Relaxed surfaces of Zr4Os2N (Fd-3m)

Miller indices refer to the conventional cell with roughly a = 12.4 Å. A slab's termination, or an adsorbate's site, needn't be the most stable one. Unless it was free, the lattice is the bulk crystal's, which may come from another functional.

A (111) slab (8 N, 16 Os and 32 Zr atoms), relaxed in RPBE with the first 28 atoms held:
56
Lattice="8.8304 0 0 -4.4152 7.6474 0 0 0 28.4514" pbc="T T F"
Zr -0.037 2.528 6.269
Zr 4.452 2.528 6.269
Zr 2.208 6.416 6.269
N -2.208 6.373 6.736
Os 2.208 3.824 7.237
Zr 2.208 0.583 7.626
Zr -0.599 5.444 7.626
Zr 5.014 5.444 7.626
Os 5.147 0.423 7.816
Os 8.098 0.423 7.816
Os 6.623 2.978 7.816
Zr 0.583 2.886 9.389
Zr 3.832 2.886 9.389
Zr 2.208 5.7 9.389
N 2.208 1.275 9.855
Zr 6.623 1.275 9.855
N 0 5.098 9.855
N 4.415 5.098 9.855
Zr -2.208 4.485 10.288
Zr -3.842 7.317 10.288
Zr -0.573 7.317 10.288
Os -0.681 2.156 11.935
Os 5.096 2.156 11.935
Os 2.208 7.159 11.935
Zr 2.208 1.936 12.091
Zr 0.573 4.767 12.091
Zr 3.842 4.767 12.091
Os -2.208 6.373 12.491
Zr 0.001 0 13.448
Zr 4.414 0 13.448
Zr -2.208 3.825 13.448
N 2.208 3.824 13.455
Os 6.623 1.275 14.365
Zr 0.577 2.883 14.841
Zr 3.838 2.883 14.841
Zr 2.208 5.706 14.841
Os 2.208 0.456 14.942
Os -0.709 5.507 14.942
Os 5.124 5.507 14.942
Zr 4.956 0.312 16.609
Zr 8.289 0.312 16.609
Zr 6.623 3.199 16.609
N -0.01 2.544 17.021
N 4.425 2.544 17.021
N 2.208 6.384 17.021
Zr -2.208 6.373 17.145
Zr 2.208 1.918 17.564
Zr 0.557 4.777 17.564
Zr 3.858 4.777 17.564
Os -2.208 4.456 18.969
Os -3.868 7.331 18.969
Os -0.548 7.331 18.969
Zr -0.469 2.278 19.155
Zr 4.885 2.278 19.155
Zr 2.208 6.915 19.155
Os 2.208 3.824 19.421

A (111) slab (8 N, 16 Os and 32 Zr atoms), relaxed in RPBE with the first 28 atoms held:
56
Lattice="8.8304 0 0 -4.4152 7.6474 0 0 0 28.4514" pbc="T T F"
Os 2.208 3.824 6.515
Zr -0.456 2.286 6.786
Zr 4.872 2.286 6.786
Zr 2.208 6.9 6.786
Os -2.208 4.457 6.96
Os -3.867 7.331 6.96
Os -0.548 7.331 6.96
Zr 2.208 1.918 8.387
Zr 0.557 4.776 8.387
Zr 3.858 4.776 8.387
Zr -2.208 6.373 8.793
N -0.008 2.544 8.917
N 4.423 2.544 8.917
N 2.208 6.382 8.917
Zr 4.957 0.313 9.325
Zr 8.288 0.313 9.325
Zr 6.623 3.198 9.325
Os 2.208 0.488 10.967
Os -0.681 5.491 10.967
Os 5.096 5.491 10.967
Zr 0.573 2.88 11.122
Zr 3.842 2.88 11.122
Zr 2.208 5.711 11.122
Os 6.623 1.275 11.523
Zr 0 0 12.491
Zr 4.415 0 12.491
Zr -2.208 3.824 12.491
N 2.208 3.824 12.491
Os -2.208 6.373 13.43
Zr 2.208 1.937 13.856
Zr 0.574 4.767 13.856
Zr 3.841 4.767 13.856
Os -0.683 2.155 14.011
Os 5.098 2.155 14.011
Os 2.208 7.161 14.011
Zr -2.208 4.473 15.651
Zr -3.853 7.322 15.651
Zr -0.563 7.322 15.651
N 2.208 1.275 16.092
Zr 6.623 1.275 16.055
N 0 5.098 16.092
N 4.415 5.098 16.092
Zr 0.583 2.885 16.558
Zr 3.833 2.885 16.558
Zr 2.208 5.7 16.558
Os 5.153 0.426 18.116
Os 8.093 0.426 18.116
Os 6.623 2.972 18.116
Zr 2.208 0.584 18.313
Zr -0.598 5.443 18.313
Zr 5.013 5.443 18.313
Os 2.208 3.824 18.709
N -2.208 6.373 19.2
Zr -0.042 2.525 19.669
Zr 4.457 2.525 19.669
Zr 2.208 6.421 19.669

A (111) slab with O added as an adsorbate (8 N, 1 O, 16 Os and 32 Zr atoms), relaxed in RPBE with the first 28 atoms held:
57
Lattice="8.8304 0 0 -4.4152 7.6474 0 0 0 28.4514" pbc="T T F"
Zr -0.037 2.528 6.269
Zr 4.452 2.528 6.269
Zr 2.208 6.416 6.269
N -2.208 6.373 6.736
Os 2.208 3.824 7.237
Zr 2.208 0.583 7.626
Zr -0.599 5.444 7.626
Zr 5.014 5.444 7.626
Os 5.147 0.423 7.816
Os 8.098 0.423 7.816
Os 6.623 2.978 7.816
Zr 0.583 2.886 9.389
Zr 3.832 2.886 9.389
Zr 2.208 5.7 9.389
N 2.208 1.275 9.855
Zr 6.623 1.275 9.855
N 0 5.098 9.855
N 4.415 5.098 9.855
Zr -2.208 4.485 10.288
Zr -3.842 7.317 10.288
Zr -0.573 7.317 10.288
Os -0.681 2.156 11.935
Os 5.096 2.156 11.935
Os 2.208 7.159 11.935
Zr 2.208 1.936 12.091
Zr 0.573 4.767 12.091
Zr 3.842 4.767 12.091
Os -2.208 6.373 12.491
Zr 4.424 0.004 13.45
Zr 8.822 0.004 13.45
N 2.208 3.824 13.446
Zr 6.623 3.815 13.45
Os 6.623 1.275 14.363
Os 2.208 0.497 14.872
Zr 0.579 2.883 14.853
Zr 3.836 2.883 14.853
Os -0.675 5.488 14.873
Os 5.09 5.488 14.873
Zr 2.208 5.704 14.853
Zr 4.964 0.316 16.626
Zr 8.282 0.316 16.626
Zr 6.623 3.191 16.626
N -0.01 2.544 17.029
N 4.425 2.544 17.029
Zr -2.208 6.374 17.02
N 2.208 6.384 17.029
Zr 2.208 1.929 17.609
Zr 0.566 4.771 17.609
Zr 3.849 4.771 17.609
Os -2.208 4.58 18.896
Os -3.761 7.27 18.897
Os -0.654 7.27 18.897
Zr -0.581 2.214 19.212
Zr 4.996 2.214 19.212
Zr 2.208 7.043 19.213
Os 2.208 3.824 19.459
O 6.623 1.274 20.213
